Relaxed point defects in SnCaSe2 (I41/amd)

Each is one defect in a periodic cell, named by the atoms that it adds and removes. Nearby atoms may have rearranged, and its site needn't be the most stable one. Unless it was free, the lattice is the bulk crystal's, which may come from another functional.

One Se vacancy (Ca24Se47Sn24, charge +2), relaxed in r2SCAN+rVV10:
95
Lattice="0 11.9159 0 11.9159 5.9579 0 2.979 -2.979 -17.8999" pbc="T T T"
Se 5.958 2.969 -17.856
Se 11.935 2.991 -17.806
Se 5.971 8.925 -17.828
Se 11.938 8.945 -17.84
Se 5.942 -0.048 -14.925
Sn 2.951 0.085 -14.913
Se 2.982 2.959 -14.909
Ca 5.969 2.954 -14.904
Se 8.885 2.978 -14.911
Ca 11.744 2.999 -14.891
Sn 2.999 5.831 -14.918
Se 5.946 5.949 -14.924
Sn 8.938 5.956 -14.915
Se 11.934 5.966 -14.913
Ca 6.131 8.917 -14.908
Se 8.989 8.941 -14.913
Ca 11.909 8.956 -14.896
Sn 8.938 11.915 -14.915
Se 11.944 11.959 -14.921
Se 2.986 5.949 -11.969
Ca 5.969 5.946 -11.952
Se 5.962 8.928 -11.955
Ca 5.967 11.91 -11.956
Ca 11.916 11.922 -11.954
Se 2.976 0.043 -11.948
Se 5.955 2.97 -11.929
Sn 8.908 2.973 -11.902
Se 11.928 2.991 -11.939
Se 8.945 5.959 -11.924
Ca 11.914 5.971 -11.939
Sn 2.982 8.927 -11.869
Sn 8.966 8.938 -11.903
Se 11.936 8.943 -11.919
Se 8.942 11.917 -11.948
Sn 2.981 2.974 -11.834
Se 2.981 8.936 -9.086
Se 5.956 5.955 -9.009
Ca 5.991 8.932 -8.964
Se 5.959 11.91 -9.01
Sn 8.937 11.917 -8.955
Se 11.926 11.921 -9.007
Ca 11.887 14.891 -8.958
Sn 3.009 0.043 -8.935
Se 2.98 2.976 -8.889
Ca 5.973 2.975 -8.942
Se 8.934 2.973 -8.9
Sn 2.983 5.914 -8.944
Sn 8.91 5.96 -8.949
Se 11.922 5.961 -8.946
Se 8.94 8.93 -8.9
Ca 11.901 8.949 -8.939
Se 5.957 2.978 -5.976
Se 2.98 5.964 -5.999
Sn 5.957 5.952 -5.969
Sn 11.91 5.959 -6.013
Ca 2.981 8.933 -5.955
Se 5.946 8.936 -5.994
Se 11.92 8.933 -5.975
Se 2.97 11.904 -5.975
Sn 5.97 11.914 -5.966
Se 8.937 11.915 -5.973
Sn 11.91 11.916 -5.993
Se 11.928 14.897 -5.994
Ca 2.983 2.977 -5.926
Se 8.951 5.958 -5.944
Ca 8.935 8.937 -5.941
Ca 8.936 14.894 -5.941
Se 2.979 2.974 -2.981
Ca 5.962 2.977 -3.007
Sn 2.983 5.95 -3.006
Se 5.95 5.957 -2.994
Sn 8.899 5.962 -3.005
Se 2.979 8.935 -2.996
Ca 5.961 8.934 -3.011
Se 8.937 8.935 -2.981
Ca 11.914 8.946 -3.004
Sn 3.021 11.91 -2.996
Se 5.962 11.911 -2.995
Sn 8.934 11.922 -3.014
Se 11.916 11.918 -3.011
Se 8.941 14.896 -2.983
Ca 11.916 14.888 -3.012
Se 11.915 5.958 -2.782
Se 5.962 2.981 -0.052
Se 0.008 8.908 -0.053
Sn 11.91 11.918 -0.122
Ca 2.988 2.968 -0.014
Sn 5.939 5.953 -0.039
Sn 11.908 5.965 -0.008
Ca 2.99 8.928 -0.016
Se 5.961 8.939 -0.048
Ca 8.932 8.947 -0.011
Se 11.914 8.962 -0.047
Sn 5.983 11.916 -0.039
Ca 8.936 14.904 -0.013

One Se vacancy (Ca24Se47Sn24, charge -2), loosely relaxed in r2SCAN+rVV10:
95
Lattice="0 11.9159 0 11.9159 5.9579 0 2.979 -2.979 -17.8999" pbc="T T T"
Ca 5.922 0 -17.894
Sn 2.982 3.014 -17.876
Ca 5.947 5.973 -17.88
Sn 8.909 8.944 -17.891
Se 5.979 2.984 -17.834
Se 11.938 2.99 -17.837
Se 5.983 8.947 -17.753
Se 11.928 8.941 -17.843
Sn 2.97 -2.709 -17.508
Sn 2.967 -1.001 -14.91
Se 5.935 -0.092 -14.91
Ca 5.916 2.924 -14.899
Ca 11.89 2.94 -14.908
Se 8.927 2.962 -14.914
Se 2.986 3.139 -14.923
Se 5.992 5.926 -14.915
Sn 8.981 5.899 -14.909
Se 11.962 5.869 -14.943
Sn 2.973 5.979 -14.945
Ca 5.988 8.884 -14.863
Se 8.96 8.905 -14.897
Ca 11.972 8.898 -14.901
Sn 8.872 11.843 -14.909
Se 11.916 11.896 -14.939
Sn 2.968 9.138 -12.366
Ca 5.924 -0.012 -11.952
Sn 2.979 3.028 -11.964
Sn 8.952 2.984 -11.959
Se 11.918 2.969 -11.971
Se 2.979 5.9 -11.952
Ca 11.951 5.941 -11.996
Ca 5.94 5.952 -11.961
Se 8.936 5.953 -11.967
Se 8.928 11.91 -11.952
Ca 11.934 11.909 -11.977
Se 5.968 2.972 -11.936
Se 5.971 8.931 -11.94
Sn 8.929 8.933 -11.946
Se 11.924 8.932 -11.948
Se 2.984 -0.024 -11.729
Se 11.875 5.959 -9.082
Sn 2.953 -0.027 -8.966
Ca 5.946 2.985 -8.959
Sn 2.978 6.023 -9.013
Se 5.944 5.967 -9.021
Sn 8.969 5.96 -8.968
Ca 5.902 8.947 -8.957
Ca 11.927 8.93 -8.973
Se 5.951 11.923 -8.998
Sn 8.932 11.921 -8.966
Se 11.898 11.922 -9.04
Ca 11.96 14.907 -8.971
Se 2.98 3.031 -8.893
Se 8.946 2.981 -8.896
Se 8.923 8.937 -8.898
Se 2.971 8.978 -8.785
Ca 2.981 2.998 -5.963
Se 5.966 2.991 -5.971
Ca 8.945 2.991 -5.955
Sn 5.958 5.98 -5.96
Se 8.945 5.969 -5.974
Se 5.97 8.948 -5.961
Ca 8.94 8.947 -5.962
Se 11.914 8.954 -6.012
Se 8.944 11.929 -5.969
Sn 11.926 11.943 -5.953
Se 11.91 14.907 -5.955
Se 2.993 5.976 -5.95
Sn 11.934 5.964 -5.886
Ca 2.979 8.964 -5.903
Sn 5.933 11.929 -5.938
Se 3.01 11.947 -5.817
Se 11.898 5.974 -3.062
Ca 11.923 8.957 -3.078
Se 3.001 3 -2.997
Ca 5.965 2.994 -3
Sn 2.98 5.973 -3.007
Se 5.954 5.971 -2.999
Sn 8.995 5.965 -2.991
Ca 5.958 8.951 -2.999
Se 8.927 8.958 -3.004
Sn 2.94 11.94 -2.976
Se 5.958 11.93 -2.974
Sn 8.944 11.918 -3
Se 11.911 11.954 -3.027
Se 8.941 14.913 -2.986
Ca 11.917 14.934 -2.974
Se 2.979 8.951 -2.944
Se 11.93 9.03 -0.241
Se 5.956 2.98 -0.06
Se 5.978 8.938 -0.061
Sn 5.963 5.969 -0.004
Ca 9.001 8.94 -0.009
Ca 8.956 14.903 -0.007
Se 11.917 14.9 -0.024

One Se vacancy (Ca24Se47Sn24, charge +1, atomic moments summing to 0.4 μB), relaxed in r2SCAN+rVV10:
95
Lattice="0 11.9159 0 11.9159 5.9579 0 2.979 -2.979 -17.8999" pbc="T T T"
Se 5.959 2.972 -17.852
Sn 2.975 8.936 -17.858
Se 11.93 2.984 -17.814
Se 5.962 8.929 -17.829
Se 11.926 8.941 -17.842
Sn 2.965 -0.064 -14.916
Se 5.958 -0.031 -14.924
Se 2.981 2.971 -14.908
Ca 5.956 2.962 -14.903
Se 8.923 2.979 -14.91
Ca 11.834 2.99 -14.893
Sn 2.995 6.023 -14.914
Se 5.966 5.955 -14.927
Sn 8.937 5.955 -14.914
Se 11.912 5.957 -14.915
Ca 6.04 8.923 -14.904
Se 8.952 8.933 -14.911
Ca 11.921 8.95 -14.897
Sn 8.939 11.914 -14.913
Se 11.919 11.943 -14.922
Ca 5.963 -0.004 -11.958
Se 2.984 5.953 -11.953
Ca 5.964 5.951 -11.96
Sn 2.982 8.931 -11.964
Se 5.96 8.931 -11.954
Ca 11.919 11.918 -11.957
Se 2.978 0.011 -11.935
Sn 2.982 2.974 -11.918
Se 5.961 2.973 -11.931
Sn 8.92 2.974 -11.924
Se 11.926 2.985 -11.944
Se 8.945 5.961 -11.927
Ca 11.918 5.964 -11.946
Sn 8.956 8.937 -11.923
Se 11.927 8.938 -11.923
Se 8.941 11.918 -11.945
Se 2.981 8.939 -9.055
Sn 3.001 0.031 -8.95
Sn 2.981 5.928 -8.96
Se 5.958 5.957 -9.011
Sn 8.919 5.961 -8.954
Se 11.922 5.96 -8.96
Ca 5.978 8.934 -8.968
Se 5.962 11.913 -9.011
Sn 8.94 11.918 -8.958
Se 11.924 11.919 -9.01
Ca 11.901 14.89 -8.962
Se 2.981 2.978 -8.894
Ca 5.965 2.976 -8.947
Se 8.935 2.974 -8.896
Se 8.942 8.93 -8.896
Ca 11.912 8.945 -8.941
Se 5.958 2.977 -5.974
Se 2.981 5.964 -5.988
Sn 5.957 5.953 -5.963
Sn 11.914 5.96 -5.98
Ca 2.982 8.933 -5.972
Se 5.95 8.935 -5.991
Se 11.918 8.933 -5.967
Se 2.972 11.905 -5.965
Sn 5.968 11.914 -5.962
Se 8.938 11.915 -5.967
Sn 11.915 11.915 -5.971
Se 11.926 14.896 -5.986
Ca 2.981 2.978 -5.942
Se 8.948 5.958 -5.944
Ca 8.937 8.936 -5.944
Ca 8.937 14.893 -5.945
Se 2.98 2.976 -2.983
Ca 5.962 2.978 -3.007
Sn 2.98 5.955 -3.004
Se 5.957 5.958 -2.993
Sn 8.92 5.96 -2.997
Se 2.981 8.935 -3
Ca 5.959 8.935 -3.01
Se 8.936 8.934 -2.981
Ca 11.915 8.938 -2.995
Sn 2.998 11.909 -2.992
Se 5.963 11.912 -2.995
Sn 8.938 11.918 -3.007
Se 11.919 11.916 -2.999
Se 8.942 14.894 -2.983
Ca 11.919 14.892 -3.002
Se 11.919 5.957 -2.82
Se 5.96 2.982 -0.056
Se 5.961 8.941 -0.052
Se 11.92 14.879 -0.053
Ca 2.983 2.972 -0.007
Sn 5.946 5.953 -0.022
Ca 2.984 8.931 -0.012
Ca 8.938 8.942 -0.003
Se 11.917 8.947 -0.047
Sn 5.974 11.915 -0.021
Sn 11.911 11.917 -0.039
Ca 8.938 14.899 -0.006

One Se vacancy (Ca24Se47Sn24, charge -1, atomic moments summing to 0.5 μB), loosely relaxed in r2SCAN+rVV10:
95
Lattice="0 11.9159 0 11.9159 5.9579 0 2.979 -2.979 -17.8999" pbc="T T T"
Sn 2.98 3.021 -17.876
Ca 5.953 5.965 -17.897
Se 5.972 2.981 -17.837
Se 11.937 2.988 -17.83
Se 5.964 8.944 -17.806
Se 11.924 8.94 -17.842
Sn 2.973 -2.838 -17.487
Sn 2.982 -0.466 -14.903
Se 5.964 -0.038 -14.92
Ca 5.932 2.955 -14.898
Se 8.942 2.969 -14.912
Ca 11.917 2.975 -14.906
Se 2.981 3.167 -14.909
Sn 8.948 5.925 -14.907
Se 11.915 5.923 -14.933
Sn 2.981 6.02 -14.921
Se 5.97 5.952 -14.923
Ca 5.954 8.925 -14.897
Se 8.935 8.918 -14.909
Ca 11.944 8.928 -14.899
Sn 8.922 11.876 -14.906
Se 11.91 11.921 -14.927
Sn 2.981 9.057 -12.427
Ca 5.951 -0.008 -11.957
Ca 11.928 5.946 -11.975
Ca 5.948 5.955 -11.96
Se 8.935 5.956 -11.954
Se 5.964 8.935 -11.965
Ca 11.93 11.913 -11.959
Se 11.93 14.89 -11.973
Se 2.986 -0.095 -11.906
Sn 2.978 3.028 -11.948
Se 5.97 2.975 -11.936
Sn 8.946 2.982 -11.949
Se 2.981 5.883 -11.935
Sn 8.934 8.936 -11.945
Se 11.922 8.934 -11.938
Se 8.937 11.912 -11.95
Se 11.901 5.954 -9.055
Sn 2.961 -0.056 -8.98
Ca 5.952 2.978 -8.956
Sn 2.979 5.996 -8.977
Se 5.955 5.96 -9.017
Sn 8.963 5.956 -8.956
Ca 5.915 8.939 -8.969
Ca 11.923 8.926 -8.953
Se 5.953 11.915 -9.014
Sn 8.938 11.915 -8.958
Se 11.906 11.916 -9.02
Ca 11.956 14.9 -8.966
Se 2.979 2.998 -8.894
Se 8.948 2.978 -8.896
Se 2.977 8.95 -8.85
Se 8.926 8.934 -8.898
Ca 2.98 2.987 -5.957
Se 5.964 2.984 -5.974
Se 2.987 5.963 -5.952
Sn 5.962 5.969 -5.959
Se 8.939 5.962 -5.96
Se 5.965 8.941 -5.972
Ca 8.94 8.94 -5.954
Se 11.915 8.945 -5.97
Sn 5.945 11.921 -5.952
Se 8.942 11.921 -5.966
Ca 8.944 14.9 -5.952
Se 11.912 14.899 -5.961
Sn 11.923 5.957 -5.87
Ca 2.977 8.947 -5.946
Se 2.992 11.93 -5.914
Sn 11.925 11.926 -5.947
Se 2.987 2.985 -2.985
Ca 5.962 2.986 -3.008
Sn 2.981 5.965 -3.009
Se 5.959 5.964 -2.995
Sn 8.98 5.959 -2.988
Se 11.913 5.959 -2.991
Se 2.982 8.941 -2.97
Ca 5.96 8.943 -3.005
Se 8.938 8.947 -2.986
Ca 11.922 8.93 -3.006
Sn 2.947 11.923 -2.993
Se 5.962 11.922 -2.992
Sn 8.94 11.915 -3.002
Se 11.916 11.923 -2.997
Se 8.94 14.903 -2.981
Ca 11.919 14.911 -2.988
Se 5.961 2.982 -0.061
Se 5.964 8.94 -0.06
Se 11.921 8.927 -0.088
Ca 2.97 2.978 -0.001
Sn 5.956 5.965 -0.007
Ca 8.955 8.939 -0.004
Sn 5.946 11.919 -0.003
Ca 8.951 14.901 -0.003
Se 11.921 14.858 -0.041

One Ca vacancy (Ca23Se48Sn24, charge -2), relaxed in r2SCAN+rVV10:
95
Lattice="0 11.9159 0 11.9159 5.9579 0 2.979 -2.979 -17.8999" pbc="T T T"
Sn 2.991 8.928 -17.884
Se 5.957 2.976 -17.827
Se 11.911 2.977 -17.839
Se 5.959 8.941 -17.828
Se 11.913 8.935 -17.838
Se 2.976 8.934 -14.972
Sn 2.985 -0.014 -14.89
Se 5.958 0 -14.918
Se 2.977 2.976 -14.918
Ca 5.952 2.978 -14.899
Se 8.938 2.977 -14.909
Ca 11.924 2.978 -14.898
Sn 2.978 5.972 -14.894
Se 5.956 5.957 -14.911
Sn 8.937 5.959 -14.917
Se 11.913 5.957 -14.923
Ca 5.946 8.937 -14.896
Se 8.935 8.935 -14.91
Ca 11.919 8.937 -14.902
Sn 8.935 11.917 -14.907
Se 11.909 11.915 -14.921
Se 2.982 0.003 -11.957
Ca 5.955 -0.002 -11.95
Se 2.981 5.955 -11.951
Ca 11.924 5.954 -11.956
Ca 11.923 11.919 -11.952
Sn 2.981 2.978 -11.907
Se 5.962 2.98 -11.925
Sn 8.943 2.98 -11.928
Ca 5.954 5.963 -11.946
Se 8.938 5.96 -11.947
Se 5.967 8.938 -11.916
Sn 8.933 8.935 -11.926
Se 11.92 8.937 -11.931
Se 8.938 11.918 -11.949
Se 11.913 14.894 -11.923
Sn 2.98 8.935 -11.8
Se 5.961 5.959 -9.011
Se 11.916 5.959 -9.032
Se 2.979 8.933 -8.977
Se 5.959 11.914 -9.013
Se 11.919 11.92 -9.019
Sn 2.971 -0.033 -8.864
Se 2.978 2.975 -8.921
Ca 5.947 2.976 -8.932
Se 8.924 2.977 -8.915
Sn 2.981 5.999 -8.862
Sn 8.944 5.961 -8.926
Ca 5.936 8.935 -8.898
Se 8.949 8.934 -8.915
Ca 11.926 8.938 -8.937
Sn 8.94 11.919 -8.919
Ca 11.938 14.898 -8.902
Se 2.967 0.011 -5.982
Se 5.956 2.944 -5.98
Se 2.991 5.949 -5.978
Sn 5.921 6.037 -5.954
Se 8.934 5.956 -5.973
Se 6.033 8.908 -5.985
Se 11.92 8.956 -5.985
Sn 5.894 11.856 -5.955
Se 8.934 11.914 -5.972
Sn 11.985 11.988 -5.951
Se 11.843 14.912 -5.99
Ca 2.979 2.979 -5.946
Sn 11.959 5.888 -5.947
Ca 8.953 8.935 -5.948
Ca 8.924 14.891 -5.947
Sn 2.979 6.03 -3.094
Ca 5.904 8.936 -3.071
Sn 2.965 11.831 -3.096
Ca 11.969 14.896 -3.076
Se 2.982 2.987 -2.981
Ca 5.944 2.976 -3.029
Se 5.965 5.961 -2.984
Sn 8.944 5.955 -3.035
Se 11.918 5.954 -3.024
Se 8.94 8.934 -2.978
Ca 11.933 8.939 -3.034
Se 5.961 11.911 -2.988
Sn 8.937 11.914 -3.037
Se 11.921 11.921 -2.996
Se 8.932 14.893 -2.978
Se 2.98 8.942 -2.933
Se 5.957 2.982 -0.066
Se 5.971 8.939 -0.065
Se 11.917 8.943 -0.079
Se 11.905 14.895 -0.08
Ca 2.973 2.979 -0.025
Sn 0.012 5.961 -0.001
Sn 5.947 5.963 -0.014
Ca 2.975 8.939 -0.02
Ca 8.944 8.937 -0.018
Sn 5.944 11.908 -0.013
Ca 8.941 14.893 -0.017

One Ca vacancy (Ca23Se48Sn24, charge -1, atomic moments summing to 0.7 μB), relaxed in r2SCAN+rVV10:
95
Lattice="0 11.9159 0 11.9159 5.9579 0 2.979 -2.979 -17.8999" pbc="T T T"
Sn 2.992 2.982 -17.89
Sn 2.994 8.927 -17.876
Se 5.944 2.975 -17.834
Se 11.9 2.977 -17.841
Se 5.951 8.942 -17.833
Se 11.902 8.935 -17.841
Se 2.972 8.933 -14.984
Sn 2.984 -0.014 -14.898
Se 5.957 -0.001 -14.918
Se 2.974 2.975 -14.928
Ca 5.95 2.977 -14.9
Se 8.936 2.972 -14.923
Ca 11.92 2.977 -14.897
Sn 2.975 5.97 -14.899
Se 5.953 5.957 -14.911
Sn 8.936 5.959 -14.92
Se 11.912 5.957 -14.922
Ca 5.943 8.937 -14.896
Se 8.932 8.93 -14.922
Ca 11.915 8.936 -14.9
Sn 8.933 11.918 -14.912
Se 11.906 11.914 -14.921
Ca 5.956 -0.002 -11.95
Ca 11.924 5.955 -11.951
Ca 11.926 11.919 -11.95
Se 2.982 -0.009 -11.948
Sn 2.981 2.976 -11.909
Se 5.963 2.981 -11.922
Sn 8.943 2.978 -11.927
Se 2.982 5.939 -11.942
Ca 5.957 5.963 -11.945
Se 8.938 5.955 -11.937
Se 5.969 8.94 -11.915
Sn 8.934 8.932 -11.926
Se 11.921 8.939 -11.927
Se 8.939 11.911 -11.94
Se 11.916 14.897 -11.919
Sn 2.983 8.932 -11.804
Se 5.988 5.965 -8.995
Se 11.943 5.965 -9.007
Se 2.986 8.939 -8.989
Se 5.979 11.92 -8.997
Se 11.94 11.924 -8.998
Sn 2.979 -0.032 -8.882
Se 2.983 2.977 -8.932
Ca 5.955 2.982 -8.935
Se 8.931 2.979 -8.922
Sn 2.98 5.996 -8.879
Sn 8.946 5.961 -8.932
Ca 5.943 8.941 -8.907
Se 8.952 8.936 -8.924
Ca 11.931 8.943 -8.938
Sn 8.94 11.92 -8.927
Ca 11.945 14.902 -8.909
Se 2.978 0.001 -5.993
Se 5.96 2.941 -5.982
Se 2.977 5.944 -5.993
Se 8.935 5.954 -5.978
Se 6.032 8.912 -5.992
Se 11.921 8.956 -5.987
Se 8.934 11.912 -5.98
Se 11.851 14.907 -5.993
Ca 2.981 2.974 -5.947
Sn 11.967 5.872 -5.937
Sn 5.903 6.056 -5.949
Ca 8.955 8.931 -5.95
Sn 5.889 11.854 -5.947
Sn 11.981 11.997 -5.939
Ca 8.926 14.892 -5.947
Sn 2.98 6.033 -3.083
Ca 5.901 8.935 -3.067
Sn 2.972 11.83 -3.084
Ca 11.967 14.897 -3.07
Se 2.98 2.991 -2.981
Ca 5.943 2.977 -3.027
Se 5.949 5.958 -3.007
Sn 8.941 5.955 -3.023
Se 11.899 5.954 -3.037
Se 8.937 8.937 -2.978
Ca 11.929 8.938 -3.031
Se 5.944 11.911 -3.004
Sn 8.937 11.914 -3.023
Se 11.905 11.919 -3.007
Se 8.933 14.896 -2.977
Se 2.977 8.944 -2.931
Se 5.954 2.987 -0.06
Se 5.972 8.944 -0.057
Se 11.916 8.95 -0.073
Se 11.903 14.9 -0.073
Ca 2.971 2.981 -0.023
Sn 5.946 5.963 -0.005
Ca 2.974 8.939 -0.019
Ca 8.943 8.937 -0.016
Sn 5.946 11.906 -0.003
Ca 8.936 14.894 -0.015

One Sn vacancy (Ca24Se48Sn23, charge -2), relaxed in r2SCAN+rVV10:
95
Lattice="0 11.9159 0 11.9159 5.9579 0 2.979 -2.979 -17.8999" pbc="T T T"
Ca 5.947 0 -17.898
Sn 8.939 2.978 -17.878
Ca 5.948 5.959 -17.895
Ca 11.93 5.954 -17.898
Sn 8.927 8.932 -17.877
Ca 11.93 11.912 -17.896
Sn 2.988 2.977 -17.845
Se 5.963 2.979 -17.82
Se 11.911 2.974 -17.829
Sn 2.987 8.933 -17.768
Se 5.966 8.937 -17.814
Se 11.914 8.933 -17.837
Se 5.969 0.004 -14.923
Se 2.98 2.974 -14.925
Ca 5.951 2.983 -14.864
Se 8.946 2.977 -14.923
Ca 11.951 2.976 -14.85
Se 5.969 5.96 -14.921
Sn 8.936 5.96 -14.873
Se 11.918 5.955 -14.932
Se 2.98 8.933 -14.94
Se 8.934 8.936 -14.923
Ca 11.926 8.932 -14.872
Sn 8.936 11.917 -14.884
Se 11.917 11.911 -14.925
Sn 2.979 -0.041 -14.798
Sn 2.982 6.005 -14.793
Ca 5.927 8.939 -14.845
Se 2.98 -0.039 -11.95
Ca 5.921 -0.021 -11.958
Ca 11.956 5.928 -11.968
Ca 5.924 5.985 -11.955
Ca 11.96 11.935 -11.959
Sn 2.982 2.976 -11.926
Se 5.938 2.996 -11.924
Sn 9.029 2.964 -11.942
Se 11.863 2.975 -11.936
Se 2.987 6.002 -11.945
Se 8.937 5.959 -11.948
Se 6.017 8.938 -11.93
Sn 8.85 8.948 -11.94
Se 11.943 8.919 -11.933
Se 8.939 11.917 -11.945
Sn 2.966 -0.069 -9.068
Sn 2.981 6.028 -9.067
Ca 5.947 2.982 -8.976
Se 5.964 5.961 -9.004
Sn 8.947 5.956 -8.988
Se 11.91 5.952 -9.036
Ca 5.909 8.938 -9.001
Ca 11.928 8.927 -8.981
Se 5.964 11.919 -9.009
Sn 8.941 11.914 -8.976
Se 11.912 11.91 -9.015
Ca 11.964 14.892 -9.002
Se 2.979 2.973 -8.902
Se 8.947 2.974 -8.895
Se 2.979 8.933 -8.888
Se 8.927 8.932 -8.894
Ca 2.979 2.977 -5.974
Se 5.962 2.976 -5.977
Sn 5.953 5.96 -5.971
Se 8.932 5.956 -5.968
Sn 11.925 5.95 -5.952
Ca 2.976 8.935 -5.985
Se 5.965 8.934 -5.974
Ca 8.937 8.934 -5.961
Se 11.914 8.937 -5.979
Se 2.981 11.919 -5.953
Sn 5.944 11.913 -5.97
Se 8.935 11.913 -5.963
Sn 11.929 11.915 -5.961
Ca 8.94 14.892 -5.961
Se 11.908 14.893 -5.973
Se 2.981 5.951 -5.949
Se 11.915 5.957 -3.05
Se 2.982 2.979 -2.993
Ca 5.957 2.978 -3.01
Sn 2.975 5.96 -3.022
Se 5.963 5.956 -2.996
Sn 8.952 5.955 -2.998
Se 2.982 8.936 -2.987
Ca 5.956 8.936 -3.007
Se 8.935 8.935 -2.987
Ca 11.918 8.933 -3.007
Sn 2.961 11.915 -3.02
Se 5.958 11.915 -2.996
Sn 8.939 11.913 -2.999
Se 11.916 11.915 -3.006
Se 8.935 14.892 -2.987
Ca 11.92 14.897 -3.004
Se 5.959 2.98 -0.067
Se 5.961 8.938 -0.065
Se 11.918 8.942 -0.075
Se 11.917 14.89 -0.072

One interstitial Se atom (Ca24Se49Sn24, charge -2), loosely relaxed in r2SCAN+rVV10:
97
Lattice="0 11.9159 0 11.9159 5.9579 0 2.979 -2.979 -17.8999" pbc="T T T"
Se 6.005 3.02 -17.86
Ca 5.959 5.981 -17.883
Sn 14.881 14.868 -17.878
Se 11.877 2.978 -17.822
Se 5.846 8.949 -17.81
Se 10.423 10.355 -16.476
Se 5.936 -0.012 -14.952
Sn 2.989 0.021 -14.921
Se 8.932 2.914 -14.946
Se 2.969 3.011 -14.906
Ca 5.965 2.956 -14.916
Ca 11.898 3.041 -14.855
Se 5.974 5.914 -14.913
Sn 8.883 5.936 -14.887
Se 11.924 5.979 -14.909
Se 2.952 8.99 -14.884
Sn 2.957 5.997 -14.846
Ca 5.887 8.915 -14.848
Ca 11.933 8.89 -14.765
Sn 8.976 11.861 -14.824
Se 12.144 12.139 -14.629
Se 8.694 8.683 -14.502
Sn 8.936 2.93 -11.986
Sn 2.966 2.99 -11.967
Se 5.96 2.961 -11.954
Ca 5.978 5.943 -11.96
Ca 5.971 11.899 -11.995
Se 2.977 0.01 -11.939
Se 11.902 3.014 -11.867
Se 8.941 5.852 -11.887
Se 3.014 5.965 -11.896
Ca 11.909 5.961 -11.938
Sn 2.949 8.949 -11.937
Se 5.889 8.926 -11.868
Se 11.911 8.933 -11.852
Sn 8.854 8.867 -11.844
Se 8.943 11.83 -11.832
Ca 11.929 11.932 -11.846
Se 5.95 11.915 -9.079
Sn 2.994 0.008 -8.968
Ca 5.958 2.971 -8.992
Se 5.966 5.953 -9.025
Se 11.922 5.965 -8.987
Sn 8.918 11.887 -8.957
Se 11.928 11.923 -8.952
Se 2.967 2.979 -8.893
Se 8.933 2.956 -8.905
Sn 2.996 5.962 -8.941
Sn 8.94 5.955 -8.944
Se 2.976 8.938 -8.874
Ca 5.961 8.939 -8.93
Ca 11.891 8.936 -8.912
Ca 11.907 14.906 -8.93
Se 8.928 8.905 -8.745
Se 5.955 2.988 -6.051
Ca 2.973 2.982 -5.967
Se 2.987 5.965 -5.964
Sn 5.969 5.981 -5.959
Se 5.946 8.945 -5.965
Se 11.916 8.932 -5.951
Se 2.993 11.918 -5.959
Sn 5.997 11.924 -5.988
Se 8.959 11.913 -6.024
Sn 11.909 11.915 -5.955
Ca 8.938 14.877 -5.971
Se 11.92 14.894 -5.961
Se 8.949 5.936 -5.936
Sn 11.929 5.958 -5.933
Ca 2.978 8.94 -5.937
Ca 8.931 8.926 -5.895
Se 6.02 11.959 -3.155
Ca 5.935 3.039 -3.136
Se 6.001 6.035 -3.063
Se 2.931 2.981 -3.047
Sn 8.932 5.938 -2.989
Sn 3.007 5.955 -2.977
Se 11.947 5.955 -2.976
Se 2.984 8.948 -2.976
Se 8.935 8.889 -2.991
Ca 11.906 8.933 -2.993
Ca 5.964 8.987 -2.992
Sn 2.993 11.93 -3
Sn 9.012 11.859 -3.032
Se 11.997 11.917 -3.019
Se 8.94 14.869 -3.04
Ca 11.922 14.894 -2.995
Se 5.722 3.325 -0.387
Se 9.25 11.67 -0.305
Sn 5.862 11.996 -0.188
Se 0.009 2.922 -0.052
Se 11.917 14.87 -0.059
Ca 8.957 14.972 -0.109
Ca 2.944 3.004 -0.042
Sn 0.026 5.919 -0.046
Sn 5.906 6.011 -0.028
Ca 8.941 8.873 -0.008
Se 5.96 9.07 -0.037
